Relaxed structures from a DFT study of SiH2I2 adsorbed on β-Si3N4(0001) with 6.0 OH and 6.0 NH per nm²

They can include metastable forms and reference structures, such as a clean host or a free molecule. Learned potentials proposed many of the starting structures, and made any amorphous part.

A slab (H38I2N60O9Si46), relaxed in r2SCAN+rVV10 with the first 60 atoms held:
155
Lattice="13.1581 0 0 -6.5791 11.3953 0 0 0 29" pbc="T T F"
H 10.907 0.976 5
H 6.859 1.361 5
H 1.971 1.461 5
H 4.328 4.775 5
H 0.28 5.159 5
H 8.55 5.26 5
H -2.251 8.573 5
H 6.859 8.957 5
H 1.971 9.058 5
H 4.546 1.866 5.36
H -0.657 2.727 5.36
H 9.268 3.005 5.359
H -2.033 5.664 5.36
H 5.922 6.525 5.36
H 2.689 6.803 5.359
H 4.546 9.463 5.36
H -0.657 10.323 5.36
H -3.89 10.602 5.359
N 8.772 0 6.197
Si 10.487 0.212 6.197
Si 7.731 1.379 6.197
Si 1.52 2.207 6.197
N -0.203 2.392 6.197
N 4.609 2.426 6.197
N 8.752 2.779 6.197
N 2.193 3.798 6.197
Si 3.908 4.011 6.197
Si 1.152 5.177 6.197
Si 8.099 6.006 6.197
N -1.97 6.225 6.197
N 6.376 6.191 6.197
N 2.173 6.577 6.197
N -4.386 7.597 6.197
Si -2.672 7.809 6.197
Si 7.731 8.975 6.197
Si 1.52 9.804 6.197
N -0.203 9.989 6.197
N 4.609 10.023 6.197
N -4.406 10.375 6.197
N 4.386 0 7.649
N 10.985 1.02 7.649
N 1.97 1.372 7.649
N 6.782 1.406 7.649
Si 5.059 1.591 7.649
Si -1.152 2.42 7.649
Si 9.251 3.586 7.649
N -2.193 3.799 7.649
N 4.406 4.818 7.649
N 0.203 5.205 7.649
N 8.549 5.171 7.649
Si -1.52 5.389 7.649
Si 5.427 6.218 7.649
Si 2.672 7.384 7.649
N 4.386 7.597 7.649
N -2.173 8.617 7.649
N 1.97 8.969 7.649
N 6.782 9.003 7.649
Si 5.059 9.188 7.649
Si -1.152 10.017 7.649
Si -3.908 11.183 7.649
N 8.772 0 9.118
Si 10.492 0.198 9.098
Si 7.74 1.39 9.098
Si 1.504 2.209 9.099
N -0.221 2.398 9.099
N 4.615 2.408 9.102
N 8.765 2.791 9.099
N 2.193 3.798 9.12
Si 3.913 3.996 9.098
Si 1.161 5.189 9.098
Si 8.083 6.008 9.098
N -1.965 6.208 9.1
N 6.357 6.195 9.1
N 2.187 6.589 9.099
N -4.386 7.597 9.119
Si -2.666 7.796 9.098
Si 7.74 8.988 9.098
Si 1.505 9.806 9.098
N -0.222 9.993 9.101
N 4.614 10.006 9.1
N -4.392 10.388 9.1
N 10.996 0.995 10.548
N 4.412 4.795 10.548
N 0.22 5.226 10.55
N 8.521 5.174 10.548
N 1.946 8.973 10.547
N 6.799 9.025 10.548
N 1.941 1.375 10.551
N 6.801 1.426 10.551
Si 5.081 1.589 10.568
Si -1.166 2.407 10.561
Si 9.244 3.605 10.562
Si -1.5 5.386 10.562
Si 5.412 6.203 10.564
Si 2.665 7.402 10.563
N -2.166 8.592 10.552
Si 5.078 9.185 10.564
Si -1.162 10 10.568
Si -3.911 11.202 10.563
N 4.388 0 10.667
N -2.194 3.8 10.659
N 4.386 7.597 10.664
Si 10.473 0.223 12.016
Si 7.736 1.359 12.015
Si 1.532 2.217 12.018
N -0.17 2.427 11.964
N 4.572 2.454 11.967
N 8.76 2.734 11.967
Si 3.888 4.023 12.018
Si 1.15 5.156 12.018
Si 8.114 6.014 12.015
N -2.01 6.242 11.969
N 6.411 6.216 11.969
N 2.177 6.53 11.968
Si -2.691 7.815 12.014
Si 7.73 8.954 12.014
Si 1.542 9.812 12.017
N -0.16 10.004 11.969
N 4.572 10.043 11.97
N -4.401 10.329 11.968
N 8.769 7.595 12.138
N 2.197 11.394 12.141
N 2.191 3.796 12.151
H 9.527 2.647 12.633
H -0.478 3.134 12.631
H -2.471 5.621 12.634
H 2.948 6.437 12.63
H 6.106 6.928 12.633
H 4.103 9.423 12.632
H -3.628 10.239 12.628
H 4.156 1.833 12.661
H -0.486 10.677 12.662
H 1.838 0.413 13.194
H 5.258 5.208 13.248
H 1.884 8.034 13.247
H 6.024 9.554 13.249
O 10.927 1.092 13.32
O 6.776 1.327 13.333
O 2.018 1.362 13.32
H 11.845 1.399 13.256
H 6.087 2.008 13.327
H 8.447 4.24 13.259
O 4.336 4.912 13.312
O 0.171 5.118 13.323
O 8.641 5.189 13.321
H -0.552 5.762 13.258
O -2.257 8.667 13.337
H -1.324 8.926 13.349
O 6.753 8.916 13.321
O 2.087 8.981 13.312
H 4.383 0.011 13.876
Si 4.385 0.024 15.354
H -3.426 10.802 15.882
I 4.487 2.352 16.052
I -0.253 10.141 16.073
